Relaxed surfaces of BaPd4Bi12 (Im-3)

Miller indices refer to the conventional cell with roughly a = 10.1 Å. A slab's termination, or an adsorbate's site, needn't be the most stable one. Unless it was free, the lattice is the bulk crystal's, which may come from another functional.

A (100) slab (2 Ba, 24 Bi and 8 Pd atoms), relaxed in r2SCAN with the first 13 atoms held:
34
Lattice="9.977 0 0 0 9.977 0 0 0 24.1989" pbc="T T F"
Ba 0 0 11.31
Bi 1.597 3.41 11.31
Bi 8.38 3.41 11.31
Bi 1.597 6.566 11.31
Bi 8.38 6.566 11.31
Bi 3.41 0 12.908
Bi 6.566 0 12.908
Bi 4.988 3.391 12.888
Bi 4.988 6.586 12.888
Pd 2.494 2.494 13.805
Pd 7.483 2.494 13.805
Pd 2.494 7.483 13.805
Pd 7.483 7.483 13.805
Bi 0 1.55 7.921
Bi 0 8.427 7.921
Bi 1.531 4.988 8.008
Bi 8.446 4.988 8.008
Pd 2.398 2.484 8.942
Pd 7.579 2.484 8.942
Pd 2.398 7.493 8.942
Pd 7.579 7.493 8.942
Bi 3.4 0 9.582
Bi 6.577 0 9.582
Bi 4.988 3.417 9.644
Bi 4.988 6.56 9.644
Bi 1.529 4.988 14.741
Bi 8.448 4.988 14.741
Bi 0 1.555 14.757
Bi 0 8.422 14.757
Ba 4.988 4.988 16.051
Bi 3.412 1.536 16.236
Bi 6.565 1.536 16.236
Bi 3.412 8.441 16.236
Bi 6.565 8.441 16.236

A (100) slab (2 Ba, 24 Bi and 8 Pd atoms), relaxed in r2SCAN with the first 17 atoms held:
34
Lattice="9.977 0 0 0 9.977 0 0 0 24.1989" pbc="T T F"
Bi 0 1.55 6.671
Bi 0 8.427 6.671
Bi 1.531 4.988 6.758
Bi 8.446 4.988 6.758
Pd 2.398 2.484 7.692
Pd 7.579 2.484 7.692
Pd 2.398 7.493 7.692
Pd 7.579 7.493 7.692
Bi 3.4 0 8.332
Bi 6.577 0 8.332
Bi 4.988 3.417 8.394
Bi 4.988 6.56 8.394
Ba 0 0 10.06
Bi 1.597 3.41 10.06
Bi 8.38 3.41 10.06
Bi 1.597 6.566 10.06
Bi 8.38 6.566 10.06
Bi 4.988 3.369 11.479
Bi 4.988 6.608 11.479
Bi 3.413 0 11.592
Bi 6.564 0 11.592
Pd 2.498 2.469 12.484
Pd 7.479 2.469 12.484
Pd 2.498 7.508 12.484
Pd 7.479 7.508 12.484
Bi 1.524 4.988 13.414
Bi 8.453 4.988 13.414
Bi 0 1.554 13.494
Bi 0 8.423 13.494
Ba 4.988 4.988 14.628
Bi 3.411 1.533 14.935
Bi 6.566 1.533 14.935
Bi 3.411 8.444 14.935
Bi 6.566 8.444 14.935

A (100) slab (2 Ba, 24 Bi and 8 Pd atoms), relaxed in r2SCAN with the first 17 atoms held:
34
Lattice="9.977 0 0 0 9.977 0 0 0 24.1989" pbc="T T F"
Bi 3.412 1.536 6.713
Bi 6.565 1.536 6.713
Bi 3.412 8.441 6.713
Bi 6.565 8.441 6.713
Ba 4.988 4.988 6.898
Bi 0 1.555 8.192
Bi 1.529 4.988 8.207
Bi 8.448 4.988 8.207
Bi 0 8.422 8.192
Pd 2.494 2.494 9.144
Pd 7.483 2.494 9.144
Pd 2.494 7.483 9.144
Pd 7.483 7.483 9.144
Bi 3.41 0 10.041
Bi 6.566 0 10.041
Bi 4.988 3.391 10.06
Bi 4.988 6.586 10.06
Bi 1.556 3.458 11.502
Bi 8.421 3.458 11.502
Bi 1.556 6.519 11.502
Bi 8.421 6.519 11.502
Ba 0 0 11.58
Bi 3.395 0 13.342
Bi 6.582 0 13.342
Bi 4.988 3.42 13.262
Bi 4.988 6.557 13.262
Pd 2.379 2.497 13.876
Pd 7.598 2.497 13.876
Pd 2.379 7.48 13.876
Pd 7.598 7.48 13.876
Bi 1.525 4.988 14.839
Bi 8.452 4.988 14.839
Bi 0 1.566 14.93
Bi 0 8.411 14.93

A (100) slab with H added as an adsorbate (2 Ba, 24 Bi, 1 H and 8 Pd atoms), relaxed in r2SCAN with the first 17 atoms held:
35
Lattice="9.977 0 0 0 9.977 0 0 0 24.1989" pbc="T T F"
Bi 3.412 1.536 6.713
Bi 6.565 1.536 6.713
Bi 3.412 8.441 6.713
Bi 6.565 8.441 6.713
Ba 4.988 4.988 6.898
Bi 0 1.555 8.192
Bi 1.529 4.988 8.207
Bi 8.448 4.988 8.207
Bi 0 8.422 8.192
Pd 2.494 2.494 9.144
Pd 7.483 2.494 9.144
Pd 2.494 7.483 9.144
Pd 7.483 7.483 9.144
Bi 3.41 0 10.041
Bi 6.566 0 10.041
Bi 4.988 3.391 10.06
Bi 4.988 6.586 10.06
Bi 8.425 3.455 11.511
Bi 1.571 3.557 11.45
Bi 8.412 6.511 11.501
Bi 1.54 6.593 11.508
Ba 0.007 0.033 11.642
Bi 4.994 3.457 13.264
Bi 4.97 6.596 13.253
Bi 3.482 9.97 13.293
Bi 6.632 9.962 13.335
H 0.986 1.631 13.627
Pd 2.431 2.506 13.818
Pd 7.577 2.492 13.907
Pd 2.362 7.521 13.887
Pd 7.598 7.453 13.889
Bi 1.571 5.004 14.833
Bi 8.495 4.974 14.832
Bi 9.948 8.346 15.027
Bi 9.786 1.495 15.212

A (100) slab with H added as an adsorbate (2 Ba, 24 Bi, 1 H and 8 Pd atoms), relaxed in r2SCAN with the first 17 atoms held:
35
Lattice="9.977 0 0 0 9.977 0 0 0 24.1989" pbc="T T F"
Bi 3.412 1.536 6.713
Bi 6.565 1.536 6.713
Bi 3.412 8.441 6.713
Bi 6.565 8.441 6.713
Ba 4.988 4.988 6.898
Bi 0 1.555 8.192
Bi 1.529 4.988 8.207
Bi 8.448 4.988 8.207
Bi 0 8.422 8.192
Pd 2.494 2.494 9.144
Pd 7.483 2.494 9.144
Pd 2.494 7.483 9.144
Pd 7.483 7.483 9.144
Bi 3.41 0 10.041
Bi 6.566 0 10.041
Bi 4.988 3.391 10.06
Bi 4.988 6.586 10.06
Bi 1.534 3.426 11.504
Bi 8.404 3.483 11.525
Bi 1.542 6.488 11.486
Bi 8.422 6.534 11.5
Ba -0.001 9.95 11.593
Bi 4.989 6.534 13.236
Bi 6.561 0.015 13.282
Bi 4.979 3.406 13.266
Bi 3.38 9.966 13.326
Pd 2.385 7.457 13.845
Pd 2.365 2.483 13.879
Pd 7.593 2.484 13.885
Pd 7.589 7.513 13.92
Bi 1.524 4.975 14.842
Bi 8.447 4.963 14.868
Bi 9.969 1.56 14.956
Bi 0.048 8.394 14.982
H 7.107 8.077 15.32

A (100) slab with CO added as an adsorbate (2 Ba, 24 Bi, 1 C, 1 O and 8 Pd atoms), relaxed in r2SCAN with the first 17 atoms held:
36
Lattice="9.977 0 0 0 9.977 0 0 0 24.1989" pbc="T T F"
Bi 3.412 1.536 6.713
Bi 6.565 1.536 6.713
Bi 3.412 8.441 6.713
Bi 6.565 8.441 6.713
Ba 4.988 4.988 6.898
Bi 0 1.555 8.192
Bi 1.529 4.988 8.207
Bi 8.448 4.988 8.207
Bi 0 8.422 8.192
Pd 2.494 2.494 9.144
Pd 7.483 2.494 9.144
Pd 2.494 7.483 9.144
Pd 7.483 7.483 9.144
Bi 3.41 0 10.041
Bi 6.566 0 10.041
Bi 4.988 3.391 10.06
Bi 4.988 6.586 10.06
Bi 8.469 3.446 11.499
Bi 1.554 6.445 11.491
Bi 8.428 6.501 11.5
Bi 1.61 3.37 11.611
Ba 9.964 9.954 11.595
Bi 5.013 3.516 13.19
Bi 4.954 6.628 13.242
Bi 3.417 9.962 13.228
Bi 6.574 0.015 13.311
Pd 7.555 2.533 13.845
Pd 2.317 7.529 13.83
Pd 7.572 7.49 13.856
Pd 2.452 2.533 14.094
Bi 8.365 5.02 14.874
Bi 1.436 5.132 14.93
Bi 9.832 1.565 14.988
Bi 9.926 8.421 14.956
C 3.107 2.191 15.878
O 3.493 1.986 16.931

A (100) slab with CO added as an adsorbate (2 Ba, 24 Bi, 1 C, 1 O and 8 Pd atoms), relaxed in r2SCAN with the first 17 atoms held:
36
Lattice="9.977 0 0 0 9.977 0 0 0 24.1989" pbc="T T F"
Bi 0 1.55 6.671
Bi 0 8.427 6.671
Bi 1.531 4.988 6.758
Bi 8.446 4.988 6.758
Pd 2.398 2.484 7.692
Pd 7.579 2.484 7.692
Pd 2.398 7.493 7.692
Pd 7.579 7.493 7.692
Bi 3.4 0 8.332
Bi 6.577 0 8.332
Bi 4.988 3.417 8.394
Bi 4.988 6.56 8.394
Ba 0 0 10.06
Bi 1.597 3.41 10.06
Bi 8.38 3.41 10.06
Bi 1.597 6.566 10.06
Bi 8.38 6.566 10.06
Bi 3.413 0 11.549
Bi 4.989 3.381 11.473
Bi 4.989 6.596 11.473
Bi 6.556 0 11.563
Pd 2.499 2.459 12.493
Pd 7.477 2.476 12.479
Pd 2.499 7.518 12.493
Pd 7.477 7.501 12.479
Bi 1.478 4.988 13.322
Bi 9.967 1.551 13.482
Bi 8.409 4.988 13.488
Bi 9.967 8.426 13.482
Ba 4.875 4.988 14.647
Bi 3.408 1.525 14.943
Bi 6.556 1.531 14.928
Bi 6.556 8.446 14.928
Bi 3.408 8.452 14.943
C 2.623 4.988 16.611
O 1.75 4.988 17.331
